Relaxed surfaces of SbCsRbK (F-43m)

Miller indices refer to the conventional cell with roughly a = 8.7 Å. A slab's termination, or an adsorbate's site, needn't be the most stable one. Unless it was free, the lattice is the bulk crystal's, which may come from another functional.

A (111) slab (6 Cs, 6 K, 6 Rb and 6 Sb atoms), relaxed in r2SCAN+rVV10 with the first 10 atoms held:
24
Lattice="6.1398 0 0 0 10.6344 0 0 0 31.4194" pbc="T T F"
Cs 3.07 1.772 13.203
Cs 0 7.09 13.203
Rb 0 0 14.456
Rb 3.07 5.317 14.456
Sb 0 3.545 15.71
Sb 3.07 8.862 15.71
K 3.07 1.772 16.963
K 0 7.09 16.963
Cs 0 0 18.216
Cs 3.07 5.317 18.216
Cs 0 3.685 8.563
Rb 0 7.544 9.207
Rb 3.07 1.322 9.298
Sb 3.07 5.208 10.597
Sb 0 0.139 10.823
K 3.07 8.802 11.69
K 0 3.56 12.088
Rb 0 3.497 19.373
Rb 3.07 8.941 19.694
Sb 0 6.96 20.601
Sb 3.07 1.886 20.866
K 3.07 5.792 21.949
K 0 10.151 22.1
Cs 0 3.403 22.946

A (100) slab (8 Cs, 8 K, 8 Rb and 8 Sb atoms), relaxed in r2SCAN+rVV10:
32
Lattice="8.683 0 0 0 8.683 0 0 0 33.746" pbc="T T F"
Rb 2.171 6.512 8.291
K 2.171 2.171 8.621
Cs 5.289 0.024 9.503
Cs 7.736 4.317 9.503
Sb 4.218 4.349 10.315
Sb 0.124 8.675 10.315
K 2.171 6.512 12.347
Rb 2.171 2.171 12.476
Rb 6.512 6.512 12.491
K 6.512 2.171 12.565
Cs 4.261 4.402 14.707
Sb 8.658 4.357 14.714
Cs 0.08 8.623 14.707
Sb 4.366 8.667 14.714
Rb 6.512 2.171 16.831
K 2.171 2.171 16.872
Rb 2.171 6.512 16.915
K 6.512 6.512 16.874
Sb 0.025 0.016 19.032
Cs 4.422 0.06 19.039
Sb 4.317 4.326 19.032
Cs 8.603 4.281 19.039
K 2.171 6.512 21.181
Rb 2.171 2.171 21.255
Rb 6.512 6.512 21.27
K 6.512 2.171 21.398
Sb 4.465 0.008 23.431
Sb 8.559 4.334 23.431
Cs 3.394 4.366 24.243
Cs 0.947 8.659 24.243
K 6.512 6.512 25.125
Rb 6.512 2.171 25.455

A (111) slab (3 Cs, 3 K, 3 Rb and 3 Sb atoms), relaxed in r2SCAN+rVV10 with the first 4 atoms held:
12
Lattice="6.1398 0 0 -3.0699 5.3172 0 0 0 30.1661" pbc="T T F"
Rb 0 0 13.203
Sb 0 3.545 14.456
K 3.07 1.772 15.71
Cs 0 0 16.963
Rb 3.07 1.772 7.791
Sb 0 0 9.521
K 0 3.545 10.056
Cs 3.07 1.772 11.754
Rb 0 3.545 18.308
Sb 3.07 1.772 19.831
K 0 0 20.617
Cs 0 3.545 22.263

A (331) slab (14 Cs, 14 K, 14 Rb and 14 Sb atoms), relaxed in r2SCAN+rVV10 with the first 22 atoms held:
56
Lattice="12.2796 0 0 3.0699 13.3814 0 0 0 30.3241" pbc="T T F"
Rb 3.07 11.973 12.672
Rb 9.21 11.973 12.672
Sb 6.14 9.86 13.17
Sb 12.28 9.86 13.17
K 3.07 7.747 13.668
K 9.21 7.747 13.668
Cs 6.14 5.634 14.166
Cs 12.28 5.634 14.166
Rb 3.07 3.521 14.664
Rb 9.21 3.521 14.664
Sb 6.14 1.409 15.162
Sb 12.28 1.409 15.162
K 6.14 12.677 15.66
K 12.28 12.677 15.66
Cs 3.07 10.564 16.158
Cs 9.21 10.564 16.158
Rb 6.14 8.451 16.656
Rb 12.28 8.451 16.656
Sb 3.07 6.339 17.154
Sb 9.21 6.339 17.154
K 6.14 4.226 17.652
K 12.28 4.226 17.652
K 12.158 12.431 8.032
Rb 10.035 2.829 8.446
K 6.165 12.084 8.37
Rb 2.587 2.519 8.51
Cs 6.204 3.976 8.491
Sb 12.249 0.049 9.287
Sb 6.077 0.265 9.258
Cs 2.84 9.54 10.137
Cs 9.391 9.461 10.203
Rb 12.323 6.73 10.497
Rb 6.104 7.169 10.711
Sb 3.179 4.985 11.204
Sb 9.12 5.051 11.19
K 12.3 2.824 11.704
Cs 9.192 0.518 11.846
K 6.15 2.772 11.854
Cs 3.075 0.527 11.967
Cs 3.058 2.499 18.432
Rb 12.281 0.052 18.508
Rb 6.093 0.002 18.564
Cs 9.246 2.416 18.558
Sb 12.35 11.144 19.192
Sb 6.031 11.167 19.175
K 3.084 9.105 19.485
K 9.176 9.544 19.751
Cs 6.341 6.684 20.143
Cs 12.121 6.705 20.126
Sb 6.152 2.784 21.026
Sb 12.387 2.65 21.085
K 3.532 0.37 21.563
K 11.263 13.367 21.688
Cs 2.952 12.274 21.927
Rb 3.087 4.208 22.38
Rb 9.318 3.822 22.584

A (311) slab (12 Cs, 12 K, 12 Rb and 12 Sb atoms), relaxed in r2SCAN+rVV10 with the first 22 atoms held:
48
Lattice="10.6344 0 0 3.5448 11.7568 0 0 0 32.0881" pbc="T T F"
Rb 7.09 1.069 12.772
Rb 8.862 6.947 12.772
Cs 3.545 2.138 13.426
Cs 5.317 8.016 13.426
K 10.634 3.206 14.081
K 12.407 9.085 14.081
Sb 7.09 4.275 14.735
Sb 8.862 10.154 14.735
Rb 3.545 5.344 15.39
Rb 5.317 11.222 15.39
Cs 8.862 0.534 16.044
Cs 10.634 6.413 16.044
K 5.317 1.603 16.699
K 7.09 7.482 16.699
Sb 1.772 2.672 17.353
Sb 3.545 8.55 17.353
Rb 8.862 3.741 18.008
Rb 10.634 9.619 18.008
Cs 5.317 4.81 18.662
Cs 7.09 10.688 18.662
K 0 0 19.317
K 1.772 5.878 19.317
Cs 5.781 4.673 7.285
K 8.504 0.527 8.901
K 10.32 6.632 8.958
Sb 5.389 1.757 9.678
Sb 7.055 7.322 9.679
K 6.513 10.865 9.841
Rb 1.89 2.779 9.959
Rb 3.55 8.421 10.035
Cs 8.558 3.821 11.002
Cs 9.835 9.872 10.991
K 5.063 4.886 11.339
Sb 10.552 0.045 11.881
Sb 12.282 5.899 12.052
Sb 7.274 1.034 20.038
Sb 8.985 6.884 20.224
Rb 3.783 2.059 20.617
Cs 2.762 8.772 21.035
Cs 10.918 3.142 21.123
K 8.85 10.277 21.809
K 6.934 4.175 21.903
Sb 3.522 5.182 22.364
Sb 5.377 11.361 22.36
Rb 6.033 7.804 22.732
Rb 9.109 0.244 23.289
Rb 11.027 6.502 23.369
Cs 3.302 2.198 24.686
